Relaxed surfaces of Ca2Mg2Cu3Zn12 (R-3m)

Miller indices refer to the conventional cell with roughly a = 8.9 Å, c = 13.1 Å. A slab's termination, or an adsorbate's site, needn't be the most stable one. Unless it was free, the lattice is the bulk crystal's, which may come from another functional.

A (0001) slab (6 Ca, 9 Cu, 6 Mg and 36 Zn atoms), relaxed in r2SCAN with the first 19 atoms held:
57
Lattice="8.9506 0 0 -4.4753 7.7514 0 0 0 26.7881" pbc="T T F"
Mg 0 5.168 11.837
Zn 2.225 1.285 12.406
Zn 6.726 1.285 12.406
Zn 4.475 5.182 12.406
Cu 4.475 0 12.601
Cu -2.238 3.876 12.601
Cu 2.238 3.876 12.601
Zn 0 2.569 12.797
Zn -2.25 6.467 12.797
Zn 2.25 6.467 12.797
Mg 4.475 2.584 13.366
Ca 0 0 14.577
Zn 3.151 0.291 14.765
Zn 5.799 0.291 14.765
Zn 1.827 2.584 14.765
Zn 7.123 2.584 14.765
Zn 3.151 4.877 14.765
Zn 5.799 4.877 14.765
Ca 0 5.168 14.952
Mg 0 0 7.251
Zn 4.475 0.112 8.192
Zn 2.335 3.82 8.192
Zn 6.616 3.82 8.192
Zn 2.183 1.26 8.417
Zn 6.768 1.26 8.417
Cu 0 2.485 8.385
Zn 4.475 5.231 8.417
Cu -2.324 6.509 8.385
Cu 2.324 6.509 8.385
Mg 0 5.168 8.536
Ca 4.475 2.584 10.207
Ca 0 0 10.519
Zn -1.317 2.882 10.485
Zn 1.317 2.882 10.485
Zn -2.637 5.17 10.485
Zn 2.637 5.17 10.485
Zn -1.321 7.451 10.485
Zn 1.321 7.451 10.485
Mg 4.475 2.584 16.218
Zn 0 2.539 16.669
Zn -2.277 6.482 16.669
Zn 2.277 6.482 16.669
Cu 2.202 1.271 16.869
Cu 6.748 1.271 16.869
Cu 4.475 5.209 16.869
Zn -2.198 3.899 17.141
Zn 2.198 3.899 17.141
Zn 0 7.706 17.141
Mg 0 0 18.081
Zn -1.318 2.3 19.021
Zn 1.318 2.3 19.021
Zn -3.142 5.46 19.021
Zn 3.142 5.46 19.021
Zn -1.824 7.743 19.021
Zn 1.824 7.743 19.021
Ca 0 5.168 19.172
Ca 4.475 2.584 19.439

A (10-11) slab (8 Ca, 12 Cu, 8 Mg and 48 Zn atoms), relaxed in r2SCAN:
76
Lattice="8.9506 0 0 0 10.0787 0 0 0 28.33" pbc="T T F"
Cu 4.475 5.501 7.808
Ca 4.475 2.25 8.31
Ca 0 7.196 8.354
Zn 2.263 4.734 8.523
Zn 6.687 4.734 8.523
Zn 2.299 9.856 8.557
Zn 6.652 9.856 8.557
Zn 3.15 7.335 8.829
Zn 5.801 7.335 8.829
Zn 1.319 2.223 8.893
Zn 7.631 2.223 8.893
Zn 0 4.395 9.732
Zn 4.475 9.497 9.826
Mg 0 9.946 9.949
Mg 4.475 4.813 10.202
Zn 2.699 1.104 10.848
Zn 6.252 1.104 10.848
Zn 1.795 6.118 10.803
Zn 7.156 6.118 10.803
Cu 2.229 8.636 10.842
Cu 6.722 8.636 10.842
Cu 2.21 3.604 10.911
Cu 6.74 3.604 10.911
Mg 0 2.213 11.528
Mg 4.475 7.283 11.505
Zn 0 7.799 11.801
Zn 4.475 2.727 11.915
Zn 3.143 4.942 12.833
Zn 5.807 4.942 12.833
Zn 1.324 9.969 12.789
Zn 7.627 9.969 12.789
Ca 0 4.921 13.125
Zn 2.22 7.464 13.148
Zn 6.731 7.464 13.148
Zn 2.244 2.409 13.182
Zn 6.707 2.409 13.182
Ca 4.475 9.939 13.164
Cu 0 1.568 14.172
Cu 4.475 6.667 14.158
Zn 2.231 5.825 15.148
Zn 6.719 5.825 15.148
Zn 2.256 0.77 15.182
Zn 6.695 0.77 15.182
Ca 4.475 3.313 15.205
Ca 0 8.374 15.166
Zn 1.332 3.292 15.497
Zn 7.619 3.292 15.497
Zn 3.152 8.344 15.541
Zn 5.799 8.344 15.541
Zn 0 5.507 16.415
Zn 4.475 0.435 16.529
Mg 0 0.951 16.825
Mg 4.475 6.022 16.802
Cu 2.265 4.631 17.419
Cu 6.686 4.631 17.419
Zn 2.68 2.117 17.527
Zn 6.27 2.117 17.527
Zn 1.776 7.13 17.482
Zn 7.174 7.13 17.482
Cu 2.246 9.676 17.488
Cu 6.704 9.676 17.488
Mg 0 3.421 18.128
Mg 4.475 8.367 18.381
Zn 0 8.816 18.504
Zn 4.475 3.839 18.598
Zn 3.156 6.011 19.437
Zn 5.795 6.011 19.437
Zn 1.326 0.899 19.501
Zn 7.625 0.899 19.501
Zn 2.212 3.5 19.807
Zn 6.739 3.5 19.807
Zn 2.177 8.457 19.773
Zn 6.774 8.457 19.773
Ca 4.475 1.038 19.976
Ca 0 5.984 20.02
Cu 0 2.733 20.522

A (01-12) slab (6 Ca, 9 Cu, 6 Mg and 36 Zn atoms), relaxed in r2SCAN:
57
Lattice="6.7397 0 0 0 8.9506 0 0 0 29.9481" pbc="T T F"
Cu 6.277 2.134 7.874
Ca 3.915 0.054 8.336
Mg 0.164 4.661 8.433
Zn 0.613 0.025 8.548
Zn 4.215 3.231 8.543
Zn 4.155 5.823 8.683
Zn 1.738 2.302 8.955
Zn 1.808 6.848 9.133
Zn 5.999 7.146 9.881
Cu 2.515 4.482 9.995
Zn 5.893 1.689 10.17
Mg 5.194 4.452 10.936
Zn 3.409 2.23 10.974
Zn 3.46 6.664 11.097
Zn 0.948 5.788 11.438
Zn 0.962 3.102 11.453
Ca 1.337 8.918 11.546
Zn 4.617 8.898 11.51
Cu 5.515 2.259 12.525
Cu 5.566 6.676 12.463
Ca 3.072 4.451 13.406
Zn 3.389 1.316 13.519
Zn 6.444 4.463 13.462
Zn 3.407 7.612 13.544
Mg 6.037 8.936 13.89
Zn 0.925 2.238 13.983
Zn 0.934 6.692 13.981
Zn 5.147 2.659 14.974
Zn 5.147 6.259 14.974
Cu 1.777 8.946 14.974
Zn 2.63 2.238 15.965
Zn 2.621 6.692 15.968
Mg 4.257 8.936 16.058
Zn 0.165 1.316 16.429
Zn 0.147 7.612 16.404
Ca 0.483 4.451 16.542
Zn 3.85 4.463 16.486
Cu 4.779 2.259 17.423
Cu 4.728 6.676 17.485
Ca 2.218 8.918 18.402
Zn 5.677 8.898 18.438
Zn 2.592 3.102 18.495
Zn 2.606 5.788 18.51
Zn 0.095 6.664 18.851
Zn 0.146 2.23 18.974
Mg 5.101 4.452 19.013
Zn 4.401 1.689 19.778
Cu 1.04 4.482 19.953
Zn 4.295 7.146 20.067
Zn 1.747 6.848 20.815
Zn 1.817 2.302 20.993
Zn 6.139 5.823 21.266
Zn 2.942 0.025 21.4
Zn 6.079 3.231 21.405
Mg 3.39 4.661 21.515
Ca 6.379 0.054 21.612
Cu 4.017 2.134 22.074

A (01-15) slab (10 Ca, 15 Cu, 10 Mg and 60 Zn atoms), relaxed in r2SCAN with the first 34 atoms held:
95
Lattice="8.9506 0 0 4.4753 13.6243 0 0 0 27.2324" pbc="T T F"
Zn 2.25 2.141 11.84
Zn 6.7 2.141 11.84
Zn 4.475 3.483 11.803
Ca 8.951 8.963 11.845
Zn 3.151 9.297 11.931
Zn 5.799 9.297 11.931
Mg 8.951 3.678 12.338
Cu 8.951 0.985 12.433
Mg 4.475 11.916 12.528
Zn 7.627 6.296 12.936
Zn 10.275 6.296 12.936
Ca 4.475 6.631 13.021
Zn 6.726 13.453 13.027
Zn 11.176 13.453 13.027
Zn 8.951 12.111 13.063
Zn 2.648 4.122 13.664
Zn 6.303 4.122 13.664
Cu 6.713 10.934 13.664
Cu 11.188 10.934 13.664
Ca 4.475 1.612 14.307
Zn 6.7 8.415 14.301
Zn 11.201 8.415 14.301
Zn 4.475 9.757 14.264
Zn 1.324 1.947 14.392
Zn 7.627 1.947 14.392
Mg 8.951 9.952 14.799
Cu 8.951 7.259 14.895
Mg 8.951 4.566 14.99
Zn 7.627 12.57 15.397
Zn 10.275 12.57 15.397
Zn 4.475 4.761 15.525
Zn 2.25 6.103 15.488
Zn 6.7 6.103 15.488
Ca 4.475 12.905 15.482
Mg 8.949 12.798 7.433
Cu 4.474 1.766 7.944
Ca 8.951 7.778 8.022
Zn 2.282 0.763 8.24
Zn 6.667 0.763 8.239
Zn 3.134 7.47 8.205
Zn 5.818 7.468 8.205
Mg 4.473 10.384 8.349
Zn 4.476 13.118 8.353
Zn 1.817 5.333 8.773
Zn 7.134 5.332 8.772
Cu 6.703 11.974 8.839
Cu 11.196 11.974 8.839
Ca 8.95 2.75 9.226
Zn 8.95 10.87 9.32
Zn 3.054 3.052 9.446
Zn 5.895 3.051 9.448
Zn 6.8 9.515 9.487
Zn 11.098 9.515 9.488
Mg 4.475 5.488 9.701
Cu 4.475 8.288 10.131
Ca 4.475 0.329 10.506
Zn 1.322 0.048 10.555
Zn 7.626 0.047 10.556
Zn 8.95 5.834 10.588
Zn 6.686 7.165 10.7
Zn 11.213 7.165 10.698
Cu 2.269 4.666 11.209
Cu 6.684 4.665 11.207
Zn 7.141 11.477 11.246
Zn 10.759 11.476 11.248
Cu 2.267 3.586 16.123
Cu 6.681 3.586 16.121
Zn 6.294 10.392 16.092
Zn 11.609 10.392 16.09
Zn 2.263 1.081 16.634
Zn 6.692 1.08 16.635
Zn 7.638 8.211 16.749
Zn 10.266 8.212 16.749
Zn 8.951 2.433 16.754
Ca 4.475 7.903 16.801
Cu 8.952 13.573 17.204
Mg 4.475 2.773 17.621
Zn 11.274 12.342 17.85
Zn 3.102 5.243 17.932
Zn 5.849 5.241 17.937
Zn 6.631 12.341 17.851
Zn 4.476 11.007 17.994
Ca 8.951 5.486 18.087
Cu 6.695 9.858 18.509
Cu 11.209 9.859 18.508
Zn 1.841 2.942 18.558
Zn 7.109 2.941 18.557
Zn 8.951 8.765 18.94
Zn 6.638 7.429 18.994
Zn 11.262 7.431 18.997
Mg 8.953 11.471 18.978
Zn 3.134 0.786 19.118
Zn 5.816 0.785 19.118
Ca 8.95 0.486 19.295
Mg 4.476 9.001 19.855

A (11-23) slab (8 Ca, 12 Cu, 8 Mg and 48 Zn atoms), relaxed in r2SCAN with the first 27 atoms held:
76
Lattice="6.7397 0 0 -0.7963 14.3183 0 0 0 28.0327" pbc="T T F"
Zn 1.714 3.477 12.329
Ca 1.305 10.649 12.327
Zn 4.669 10.643 12.312
Cu 2.574 5.926 12.461
Cu 5.545 13.085 12.461
Zn 0.478 1.208 12.611
Ca 3.842 1.203 12.596
Zn 3.433 8.374 12.593
Zn 5.943 3.443 13.381
Zn 0.962 7.679 13.381
Mg 5.046 6.298 13.467
Zn 3.389 12.581 13.731
Zn 0.918 13.623 13.876
Cu 5.545 8.888 14.016
Zn 3.433 4.154 14.157
Zn 0.962 5.196 14.302
Mg 6.045 11.479 14.566
Zn 5.943 0.016 14.651
Zn 3.389 10.098 14.651
Ca 1.305 2.256 15.437
Zn 4.669 2.25 15.422
Zn 0.918 9.402 15.44
Cu 5.545 4.692 15.572
Cu 1.777 11.851 15.572
Zn -0.318 7.134 15.721
Ca 3.046 7.128 15.706
Zn 2.637 14.3 15.704
Zn 4.92 0.824 7.73
Zn 2.479 1.881 7.888
Mg 0.1 13.921 7.856
Cu -0.508 11.315 8.113
Zn 0.044 2.464 8.405
Zn 4.175 12.614 8.424
Ca 2.101 4.873 9.044
Zn 5.566 4.8 9.188
Zn 1.684 11.833 9.194
Ca 3.924 9.512 9.28
Zn 0.525 9.493 9.392
Cu 2.473 14.278 9.37
Zn 4.274 2.572 9.509
Cu -0.372 7.141 9.469
Mg 5.95 0.339 10.273
Zn 1.771 1.798 10.354
Zn 5.905 11.793 10.405
Zn 4.204 6.652 10.605
Zn 1.764 7.697 10.697
Cu 6.331 2.937 10.918
Zn 3.416 12.56 11.047
Zn 0.956 13.562 11.205
Zn 4.172 4.208 11.524
Mg 0.139 5.542 11.466
Zn 5.933 8.437 11.551
Zn 5.175 9.354 16.466
Zn 0.184 13.58 16.52
Mg 4.218 12.247 16.563
Zn 3.435 4.214 16.825
Zn 0.908 5.186 16.901
Cu 5.57 0.522 17.109
Zn 2.57 10.123 17.33
Zn 0.141 11.139 17.435
Zn 3.397 1.647 17.666
Mg 5.969 3.107 17.714
Zn 5.127 5.999 17.875
Zn 3.807 8.225 18.487
Cu 4.707 10.62 18.539
Zn 0.89 0.891 18.551
Cu 1.932 3.493 18.626
Zn 2.614 5.978 18.697
Ca 0.438 8.265 18.67
Zn 5.535 12.967 18.844
Ca 2.258 12.918 18.984
Zn 0.225 5.142 19.447
Zn 5.135 0.981 19.617
Mg 4.297 3.957 19.969
Zn 2.716 1.618 20.131
Zn 0.226 2.682 20.258

A (10-14) slab (8 Ca, 12 Cu, 8 Mg and 48 Zn atoms), relaxed in r2SCAN with the first 29 atoms held:
76
Lattice="8.9506 0 0 0 11.2043 0 0 0 26.4228" pbc="T T F"
Zn 2.25 5.3 11.134
Zn 6.7 5.3 11.134
Zn 3.151 10.047 11.704
Zn 5.799 10.047 11.704
Zn 4.475 4.266 11.991
Ca 0 9.851 11.989
Mg 4.475 1.498 12.109
Cu 2.238 2.985 12.315
Cu 6.713 2.985 12.315
Mg 0 4.472 12.522
Zn 0 1.704 12.639
Ca 4.475 7.323 12.642
Zn 1.324 7.127 12.926
Zn 7.627 7.127 12.926
Zn 2.225 0.67 13.496
Zn 6.726 0.67 13.496
Zn 2.648 5.012 13.812
Zn 6.303 5.012 13.812
Cu 4.475 10.614 13.812
Zn 2.225 9.354 14.127
Zn 6.726 9.354 14.127
Zn 1.324 2.897 14.697
Zn 7.627 2.897 14.697
Ca 4.475 2.701 14.982
Zn 0 8.32 14.985
Mg 0 5.552 15.102
Cu 2.238 7.039 15.309
Cu 6.713 7.039 15.309
Mg 4.475 8.526 15.515
Zn 2.429 3.828 7.709
Zn 6.521 3.828 7.709
Cu 4.475 2.409 8.045
Mg 4.475 10.871 8.048
Zn 2.743 8.189 8.092
Zn 6.208 8.189 8.092
Zn 2.259 1.263 8.309
Zn 6.692 1.263 8.309
Zn 1.354 6.012 8.565
Zn 7.597 6.012 8.565
Mg 0 8.565 8.714
Ca 4.475 5.765 8.905
Zn 0 0.206 9.021
Cu 2.129 10.183 9.38
Cu 6.822 10.183 9.38
Ca 0 3.331 9.583
Zn 4.475 8.843 9.848
Zn 3.173 3.075 10.063
Zn 5.778 3.075 10.063
Zn 2.138 7.85 10.586
Zn 6.813 7.85 10.586
Cu 0 6.512 10.741
Zn 1.786 0.975 10.891
Zn 7.165 0.975 10.891
Zn 4.475 5.756 15.529
Ca 0 0.256 15.703
Zn 3.145 11.166 15.843
Zn 5.806 11.166 15.843
Zn 2.286 4.705 16.487
Zn 6.664 4.705 16.487
Cu 0 3.37 16.703
Zn 1.902 8.981 16.894
Zn 7.049 8.981 16.894
Zn 2.282 2.222 17.246
Zn 6.669 2.222 17.246
Zn 3.213 6.881 17.653
Zn 5.737 6.881 17.653
Zn 4.475 0.985 17.906
Ca 0 6.827 18.118
Cu 2.183 11.133 18.113
Cu 6.768 11.133 18.113
Zn 0 10.026 18.308
Mg 4.475 9.47 18.409
Ca 4.475 4.152 18.7
Mg 0 1.536 18.845
Zn 1.265 4.107 18.768
Zn 7.686 4.107 18.768
